Relaxed structures: C2/m Pt3Si(11-1) on P-6m2 WC(10-11)

2 cells of Pt3Si(11-1) on 5 of WC(10-11), with [101] along [1-10-1]; the film is strained by +4.2% and −1.2% in the plane and −1.4% along its normal. The learned potential PET-MAD placed the film on the substrate, for up to three pairs of terminations. DFT then relaxed up to 6 Å on each side of the interface, with the rest of the substrate held and the rest of the film rigid, and the same atoms of each slab alone.

The interface (35 C, 36 Pt, 12 Si and 35 W atoms), relaxed in r2SCAN+rVV10:
118
Lattice="4.3574 3.7887 0 -5.8098 7.5774 0 0 0 38.4" pbc="T T F"
C -0.003 2.945 6.722
C 2.902 2.945 6.722
C -4.36 6.734 6.722
C -1.455 6.734 6.722
C 1.45 6.734 6.722
W 1.455 1.397 7.008
W -2.903 5.185 7.008
W 0.002 5.185 7.008
W 2.907 5.185 7.008
W -1.45 8.974 7.008
C -0.001 0.858 8.565
C -1.453 4.646 8.565
C 1.452 4.646 8.565
C -2.905 8.435 8.565
C -0.001 8.435 8.565
W -0.001 3.023 8.857
W 2.904 3.023 8.857
W -4.358 6.812 8.857
W -1.453 6.812 8.857
W 1.452 6.812 8.857
C -1.454 2.513 10.46
C 1.451 2.512 10.46
C -2.906 6.301 10.46
C -0.001 6.301 10.46
C -1.454 10.09 10.46
W 0 0.901 10.764
W -1.452 4.69 10.764
W 1.452 4.69 10.764
W -2.905 8.479 10.764
W 0 8.479 10.764
C -2.905 4.182 12.343
C 0 4.182 12.343
C 2.905 4.182 12.343
C -4.357 7.97 12.343
C -1.453 7.97 12.343
W -1.453 2.566 12.657
W 1.452 2.566 12.657
W -2.905 6.355 12.657
W 0 6.355 12.657
W -1.452 10.143 12.657
C 0.001 2.064 14.237
C -1.448 5.848 14.217
C 1.456 5.848 14.231
C -4.357 5.853 14.213
C -2.908 9.645 14.223
W -2.899 4.23 14.528
W 0.005 4.234 14.541
W 2.904 4.241 14.545
W -4.36 8.028 14.534
W -1.452 8.022 14.52
C -1.443 3.739 16.133
C 1.447 3.747 16.149
C -2.902 7.529 16.093
C 0.009 7.524 16.088
C -1.458 11.312 16.115
W -4.357 5.887 16.389
W -1.438 5.9 16.399
W 1.456 5.911 16.438
W -2.906 9.683 16.422
W -0.005 2.124 16.455
C -2.895 5.396 17.862
C 0.004 5.443 17.922
C -1.464 9.172 17.86
C 1.47 1.592 17.98
C 2.916 5.384 17.999
W 1.484 3.809 18.316
W -1.442 3.863 18.318
W -2.933 7.528 18.261
W -0.03 7.616 18.255
W -1.425 11.316 18.272
Pt 1.529 1.547 20.123
Pt 3.043 5.367 20.168
Pt 1.122 7.212 20.48
Pt -4.381 6.273 20.567
Pt -1.681 7.641 20.57
Si -2.408 10.488 20.56
Pt 0.19 3.993 20.687
Si -1.812 5.281 20.779
Si 1.791 5.363 22.263
Pt 0.001 0.494 22.368
Si -3.443 7.705 22.421
Pt -0.403 6.194 22.529
Pt 1.933 2.741 22.572
Pt -3.107 4.85 22.745
Pt -1.43 8.982 23.124
Pt -0.813 3.21 23.169
Pt 2.369 4.744 24.467
Pt -2.69 6.782 24.477
Pt -0.236 5.418 25.026
Pt -5.323 7.328 24.958
Si 0.121 2.199 25.065
Si -0.605 7.882 25.065
Pt -2.593 3.752 25.203
Pt -3.32 9.435 25.203
Pt 1.018 3.753 26.744
Pt -4.066 5.648 26.744
Si 3.386 3.412 26.885
Si -1.697 5.307 26.885
Pt -1.318 2.064 26.99
Pt -2.045 7.747 26.99
Pt 0.439 6.479 27.581
Pt -4.645 8.373 27.581
Pt -0.88 4.18 28.747
Pt -1.607 9.863 28.747
Pt 1.624 2.96 29.241
Pt -3.46 4.854 29.241
Si 1.232 5.392 29.528
Si -3.852 7.286 29.528
Pt -0.72 1.38 29.6
Pt -1.446 7.063 29.6
Pt -2.264 3.163 31.187
Pt -2.99 8.846 31.187
Si 0.129 2.842 31.302
Si -0.597 8.525 31.302
Pt -0.275 5.286 31.359
Pt -5.358 7.181 31.359
Pt 2.123 3.985 31.667
Pt -2.961 5.88 31.667

The strained slab of C2/m Pt3Si(11-1) alone (36 Pt and 12 Si atoms), relaxed in r2SCAN+rVV10:
48
Lattice="4.3574 3.7887 0 -5.8098 7.5774 0 0 0 25.6" pbc="T T F"
Pt 1.651 1.624 7.114
Pt 0.924 7.308 7.115
Pt -1.232 1.864 7.306
Pt -1.957 7.548 7.307
Si 3.339 3.243 7.397
Si -1.745 5.138 7.397
Pt 0.525 4.275 7.636
Pt -4.558 6.169 7.636
Si 1.71 5.92 9.162
Si -3.374 7.813 9.162
Pt 0.099 0.569 9.299
Pt -0.628 6.252 9.299
Pt 2.044 2.747 9.493
Pt -3.039 4.642 9.493
Pt -0.604 3.315 9.992
Pt -1.33 8.998 9.992
Pt 2.383 4.827 11.198
Pt -2.7 6.722 11.199
Pt -0.197 5.43 11.812
Pt -5.28 7.324 11.812
Si 0.174 2.173 11.875
Si -0.552 7.856 11.875
Pt -2.54 3.726 12.013
Pt -3.266 9.409 12.013
Pt 1.071 3.728 13.555
Pt -4.012 5.622 13.555
Si 3.44 3.386 13.696
Si -1.644 5.281 13.696
Pt -1.265 2.038 13.801
Pt -1.991 7.721 13.801
Pt 0.492 6.453 14.392
Pt -4.592 8.348 14.392
Pt -0.827 4.154 15.558
Pt -1.554 9.837 15.558
Pt 1.677 2.934 16.052
Pt -3.406 4.829 16.052
Si 1.285 5.366 16.339
Si -3.798 7.26 16.339
Pt -0.667 1.354 16.411
Pt -1.393 7.037 16.411
Pt -2.211 3.137 17.998
Pt -2.937 8.82 17.998
Si 0.183 2.816 18.113
Si -0.544 8.499 18.113
Pt -0.221 5.261 18.169
Pt -5.305 7.155 18.169
Pt 2.176 3.96 18.477
Pt -2.907 5.854 18.477

The interface (35 C, 36 Pt, 12 Si and 35 W atoms), relaxed in r2SCAN+rVV10:
118
Lattice="4.3574 3.7887 0 -5.8098 7.5774 0 0 0 38.4" pbc="T T F"
C -0.003 2.945 6.738
C 2.902 2.945 6.738
C -4.36 6.734 6.738
C -1.455 6.734 6.738
C 1.45 6.734 6.738
W 1.455 1.397 7.024
W -2.903 5.185 7.024
W 0.002 5.185 7.024
W 2.907 5.185 7.024
W -1.45 8.974 7.024
C -0.001 0.858 8.581
C -1.453 4.646 8.581
C 1.452 4.646 8.581
C -2.905 8.435 8.581
C -0.001 8.435 8.581
W -0.001 3.023 8.873
W 2.904 3.023 8.873
W -4.358 6.812 8.873
W -1.453 6.812 8.873
W 1.452 6.812 8.873
C -1.454 2.513 10.476
C 1.451 2.512 10.476
C -2.906 6.301 10.476
C -0.001 6.301 10.476
C -1.454 10.09 10.476
W 0 0.901 10.78
W -1.452 4.69 10.78
W 1.452 4.69 10.78
W -2.905 8.479 10.78
W 0 8.479 10.78
C -2.905 4.182 12.359
C 0 4.182 12.359
C 2.905 4.182 12.359
C -4.357 7.97 12.359
C -1.453 7.97 12.359
W -1.453 2.566 12.672
W 1.452 2.566 12.672
W -2.905 6.355 12.672
W 0 6.355 12.672
W -1.452 10.143 12.672
C 0.005 2.059 14.238
C 1.452 5.85 14.226
C -1.457 5.853 14.24
C -2.903 9.637 14.243
C -4.364 5.849 14.255
W -0.004 4.231 14.537
W 2.913 4.23 14.543
W -2.914 4.237 14.552
W -4.357 8.017 14.56
W -1.458 8.023 14.558
C -1.456 3.738 16.115
C 1.461 3.732 16.079
C -2.922 7.528 16.147
C -0.011 7.52 16.133
C -1.448 11.315 16.162
W 0.007 2.109 16.432
W -1.47 5.884 16.436
W 1.453 5.892 16.399
W -4.371 5.895 16.483
W -2.904 9.697 16.451
C -0.014 5.389 17.848
C 2.896 5.406 17.901
C 1.455 1.646 17.963
C -1.46 9.184 18.009
C -2.928 5.36 18.05
W 1.43 3.824 18.224
W -1.434 3.751 18.294
W -0.033 7.471 18.31
W -2.877 7.588 18.304
W -0.013 0.074 18.38
Si -3.217 5.197 20.113
Pt -1.402 9.162 20.152
Pt 1.562 6.426 20.35
Si 2.516 3.403 20.436
Pt 0.055 3.953 20.471
Pt -3.921 7.462 20.626
Pt -1.277 6.494 20.719
Pt -0.314 1.268 20.99
Pt -2.46 4.378 22.316
Pt -3.292 9.681 22.296
Si -0.376 5.468 22.749
Si -5.556 7.309 22.796
Pt -0.776 8.653 22.754
Pt 1.974 5.073 22.912
Pt -0.054 3.009 22.988
Pt -3.105 6.916 23.15
Pt 0.435 6.875 24.509
Pt 1.195 1.194 24.608
Si -2.198 8.5 24.733
Si -1.583 2.764 24.771
Pt 3.252 3.33 24.813
Pt -1.833 5.189 24.898
Pt 0.663 4.007 25.363
Pt -4.42 5.902 25.363
Pt -0.709 1.665 26.616
Pt -1.435 7.348 26.616
Si 1.506 2.818 27.171
Si -3.578 4.713 27.171
Pt 1.02 6.101 27.181
Pt -4.063 7.995 27.181
Pt -1.194 4.371 27.462
Pt -1.921 10.054 27.462
Pt 2.383 4.365 28.796
Pt -2.7 6.26 28.796
Pt 0.127 2.591 29.117
Pt -0.599 8.274 29.117
Si -0.343 5.786 29.313
Si -5.426 7.68 29.313
Pt 1.832 7.005 29.708
Pt -3.251 8.899 29.708
Pt 0.743 4.604 31.111
Pt -4.341 6.498 31.111
Pt 3.259 3.449 31.272
Pt -1.825 5.343 31.272
Si 2.761 5.808 31.48
Si -2.323 7.702 31.48
Pt 0.676 1.881 31.648
Pt -0.05 7.564 31.648

The strained slab of C2/m Pt3Si(11-1) alone (36 Pt and 12 Si atoms), relaxed in r2SCAN+rVV10:
48
Lattice="4.3574 3.7887 0 -5.8098 7.5774 0 0 0 25.6" pbc="T T F"
Pt -1.324 9.223 7.14
Pt -0.619 3.834 7.218
Si 1.673 3.717 7.341
Si -3.417 5.251 7.331
Pt 1.179 6.073 7.493
Pt -3.978 7.658 7.526
Pt -1.456 6.551 7.63
Pt -0.644 1.047 7.73
Pt 2.569 2.341 8.996
Pt -2.485 4.222 9.236
Si -0.352 5.451 9.461
Si -5.431 7.323 9.501
Pt -0.05 2.93 9.703
Pt -0.799 8.653 9.692
Pt 1.982 4.986 9.979
Pt -3.035 6.891 10.007
Pt 1.173 1.151 11.358
Pt 0.412 6.82 11.364
Si -1.527 2.781 11.605
Si -2.243 8.466 11.606
Pt 3.274 3.256 11.658
Pt -1.823 5.156 11.736
Pt 0.671 3.953 12.186
Pt -4.413 5.848 12.186
Pt -0.702 1.611 13.439
Pt -1.428 7.294 13.439
Si 1.513 2.764 13.994
Si -3.571 4.659 13.994
Pt 1.027 6.047 14.004
Pt -4.056 7.941 14.004
Pt -1.187 4.317 14.285
Pt -1.914 10 14.285
Pt 2.39 4.311 15.62
Pt -2.694 6.206 15.62
Pt 0.134 2.537 15.94
Pt -0.592 8.22 15.94
Si -0.336 5.732 16.136
Si -5.419 7.626 16.136
Pt 1.839 6.951 16.532
Pt -3.244 8.845 16.532
Pt 0.75 4.55 17.934
Pt -4.334 6.444 17.934
Pt 3.265 3.395 18.096
Pt -1.818 5.29 18.096
Si 2.768 5.754 18.304
Si -2.316 7.648 18.304
Pt 0.683 1.827 18.471
Pt -0.043 7.51 18.471
